Relaxed structures: HgGa2Se2Te2

One point defect at a time was put into HgGa2Se2Te2: Se vacancy; Ar interstitial. The perfect cell has 35 atoms. Its lattice was held, and the atoms relaxed.

A neutral Se vacancy in HgGa2Se2Te2 (C2), 35-atom cell, relaxed in HSE06:
34
Lattice="8.4449 5.6585 4.3984 8.4449 -5.6585 4.3984 4.0502 -5.6585 -8.7184" pbc="T T T"
Te 4.243 -4.19 -6.397
Se 10.207 -1.502 -4.415
Hg 8.876 -5.419 -4.284
Se 10.669 -7.322 -4.23
Te 12.281 -4.134 -2.265
Ga 6.196 -2.827 -2.262
Ga 10.449 -8.489 -2.065
Te 8.497 -4.071 -1.936
Te 16.586 -3.889 -1.874
Ga 14.273 -2.395 -1.836
Ga 12.866 -0.629 -0.318
Se 6.089 -1.64 -0.12
Se 10.315 -7.269 0.039
Hg 12.54 -5.678 0.045
Ga 16.688 -5.71 0.035
Ga 4.14 -0.189 0.012
Hg 8.355 -0.051 0.031
Se 14.779 -7.227 0.051
Ga 8.369 -5.806 0.059
Se 2.158 -1.597 0.144
Se 10.619 -1.634 0.068
Te 12.648 1.166 1.81
Te 8.231 -4.076 2.046
Te 16.608 -4.1 2.13
Te 4.082 1.472 2.089
Ga 10.501 -2.745 2.216
Ga 6.313 2.933 2.202
Te 12.713 -4.146 2.389
Te 8.543 1.513 2.353
Hg 8.452 -5.616 4.334
Se 10.476 -1.556 4.354
Ga 8.541 -0.127 4.437
Se 14.791 -1.485 4.525
Hg 12.566 0.275 4.462

A neutral Se vacancy in HgGa2Se2Te2 (C2), 35-atom cell, relaxed in PBEsol:
34
Lattice="8.3197 5.5949 4.3299 8.3197 -5.5949 4.3299 3.9929 -5.5949 -8.5879" pbc="T T T"
Te 7.939 -4.107 -6.533
Te 4.239 -4.107 -6.308
Se 10.061 -1.517 -4.283
Se 10.516 -7.274 -4.205
Hg 8.718 -5.397 -4.245
Te 12.061 -4.034 -2.224
Ga 6.095 -2.799 -2.238
Ga 10.29 -8.401 -2.019
Te 8.414 -3.998 -1.92
Te 16.425 -3.804 -1.868
Ga 14.105 -2.357 -1.803
Ga 12.721 -0.611 -0.311
Se 6.005 -1.649 -0.074
Se 14.558 -7.168 -0.017
Hg 12.353 -5.624 0.037
Ga 16.444 -5.624 0.035
Se 10.463 -1.639 0.012
Ga 4.075 -0.171 -0.004
Hg 8.228 -0.073 0.027
Se 10.168 -7.212 0.107
Ga 8.239 -5.728 0.066
Se 2.126 -1.624 0.082
Te 12.393 1.169 1.77
Te 8.035 -3.989 2.029
Te 16.292 -4.008 2.11
Ga 10.334 -2.714 2.182
Ga 6.218 2.881 2.185
Te 12.581 -4.051 2.332
Te 8.483 1.527 2.306
Hg 8.323 -5.586 4.265
Se 10.33 -1.575 4.349
Se 14.56 -1.506 4.414
Ga 8.418 -0.108 4.38
Hg 12.391 0.233 4.399

A neutral Se vacancy in HgGa2Se2Te2 (C2), 35-atom cell, relaxed in r2SCAN:
34
Lattice="8.4583 5.6326 4.4012 8.4583 -5.6326 4.4012 4.0553 -5.6326 -8.7214" pbc="T T T"
Te 4.252 -4.165 -6.392
Se 10.218 -1.503 -4.404
Hg 8.869 -5.416 -4.297
Se 10.696 -7.303 -4.226
Te 12.301 -4.104 -2.275
Ga 6.203 -2.817 -2.267
Ga 10.463 -8.454 -2.056
Te 8.503 -4.062 -1.939
Te 16.627 -3.854 -1.854
Ga 14.303 -2.378 -1.832
Ga 12.896 -0.633 -0.316
Se 6.09 -1.642 -0.121
Se 14.808 -7.201 0.045
Ga 16.716 -5.688 0.045
Hg 12.56 -5.642 0.042
Ga 4.145 -0.191 0.001
Hg 8.361 -0.044 0.035
Se 10.327 -7.243 0.051
Ga 8.377 -5.789 0.063
Se 2.17 -1.604 0.135
Se 10.644 -1.63 0.06
Te 12.656 1.166 1.808
Te 8.238 -4.047 2.039
Te 16.623 -4.066 2.129
Te 4.078 1.465 2.079
Ga 10.516 -2.728 2.213
Ga 6.318 2.915 2.212
Te 12.739 -4.112 2.39
Te 8.56 1.512 2.365
Hg 8.472 -5.584 4.332
Se 10.495 -1.554 4.358
Ga 8.559 -0.135 4.443
Se 14.813 -1.484 4.536
Hg 12.586 0.31 4.475

A neutral Ar interstitial in HgGa2Se2Te2 (C2), 35-atom cell, relaxed in HSE06:
36
Lattice="8.4449 5.6585 4.3984 8.4449 -5.6585 4.3984 4.0502 -5.6585 -8.7184" pbc="T T T"
Te 4.201 -4.003 -6.438
Hg 8.432 -5.539 -4.368
Se 10.503 -7.261 -4.304
Se 10.26 -1.525 -4.071
Ga 14.575 -2.78 -2.496
Te 12.37 -4.174 -2.338
Ga 6.248 -2.758 -2.16
Ga 10.385 -8.374 -2.142
Te 16.842 -4.045 -1.974
Te 8.488 -4.12 -1.943
Se 14.517 -1.386 -0.599
Se 2.236 -1.525 -0.249
Ga 12.536 -0.086 -0.098
Se 10.336 -7.21 0
Hg 12.593 -5.67 0.024
Se 6.115 -1.569 -0.03
Ga 4.192 -0.08 -0.007
Se 14.825 -7.228 0.108
Ga 16.748 -5.739 0.085
Se 10.604 -1.551 0.078
Hg 8.347 -0.011 0.054
Ga 8.404 -5.744 0.177
Te 12.452 1.538 2.021
Te 16.618 -4.109 2.145
Te 8.294 -4.003 2.118
Te 4.098 1.613 2.052
Ga 10.555 -2.716 2.22
Ar 14.692 -1.196 2.238
Te 12.767 -4.109 2.332
Te 8.57 1.485 2.416
Ga 6.365 2.879 2.575
Hg 8.445 -5.621 4.398
Se 10.437 -1.602 4.383
Ga 8.445 -0.21 4.398
Hg 12.508 0.119 4.446
Se 14.867 -1.386 5.076

A neutral Ar interstitial in HgGa2Se2Te2 (C2), 35-atom cell, relaxed in PBEsol:
36
Lattice="8.3197 5.5949 4.3299 8.3197 -5.5949 4.3299 3.9929 -5.5949 -8.5879" pbc="T T T"
Te 4.215 -3.919 -6.344
Se 10.343 -7.227 -4.289
Hg 8.278 -5.537 -4.34
Se 10.113 -1.501 -3.908
Ga 14.372 -2.762 -2.54
Te 12.135 -4.094 -2.311
Ga 10.239 -8.286 -2.094
Ga 6.156 -2.738 -2.129
Te 16.667 -3.948 -1.955
Te 8.425 -4.06 -1.94
Se 14.307 -1.478 -0.561
Se 2.2 -1.501 -0.35
Ga 12.362 -0.084 -0.102
Hg 12.412 -5.615 0.017
Se 6.023 -1.575 0.02
Se 10.433 -1.563 0.002
Ga 4.137 -0.04 -0.022
Se 10.199 -7.158 0.07
Se 14.609 -7.17 0.051
Ga 16.495 -5.635 0.093
Hg 8.221 -0.02 0.055
Ga 8.27 -5.679 0.174
Te 12.208 1.535 2.012
Te 3.966 1.647 2.026
Te 16.302 -4 2.136
Te 8.098 -3.919 2.086
Ga 10.393 -2.691 2.166
Ar 14.476 -1.06 2.201
Te 12.65 -4 2.266
Te 8.498 1.5 2.383
Ga 6.261 2.833 2.612
Hg 8.32 -5.561 4.33
Ga 8.32 -0.216 4.33
Se 10.289 -1.632 4.36
Hg 12.354 0.058 4.412
Se 14.645 -1.478 4.963

A neutral Ar interstitial in HgGa2Se2Te2 (C2), 35-atom cell, relaxed in r2SCAN:
36
Lattice="8.4583 5.6326 4.4012 8.4583 -5.6326 4.4012 4.0553 -5.6326 -8.7214" pbc="T T T"
Te 4.211 -3.977 -6.434
Hg 8.447 -5.5 -4.35
Se 10.52 -7.241 -4.306
Se 10.268 -1.522 -4.058
Ga 14.6 -2.773 -2.509
Te 12.387 -4.156 -2.346
Ga 6.257 -2.746 -2.16
Ga 10.4 -8.337 -2.136
Te 16.875 -4.025 -1.975
Te 8.509 -4.088 -1.92
Se 14.534 -1.416 -0.592
Se 2.246 -1.522 -0.262
Ga 12.562 -0.1 -0.106
Se 10.347 -7.184 0.011
Hg 12.615 -5.632 0.032
Se 6.117 -1.568 -0.026
Ga 4.199 -0.079 -0.007
Hg 8.357 0.001 0.049
Se 14.855 -7.201 0.107
Ga 16.773 -5.712 0.088
Se 10.624 -1.551 0.07
Ga 8.409 -5.733 0.187
Te 12.463 1.544 2.001
Te 16.631 -4.07 2.139
Te 8.303 -3.977 2.114
Te 4.097 1.607 2.056
Ga 10.572 -2.704 2.217
Ar 14.715 -1.139 2.241
Te 12.8 -4.07 2.343
Te 8.585 1.476 2.427
Ga 6.372 2.86 2.59
Hg 8.458 -5.59 4.401
Se 10.452 -1.608 4.387
Ga 8.458 -0.225 4.401
Hg 12.525 0.133 4.431
Se 14.896 -1.416 5.074
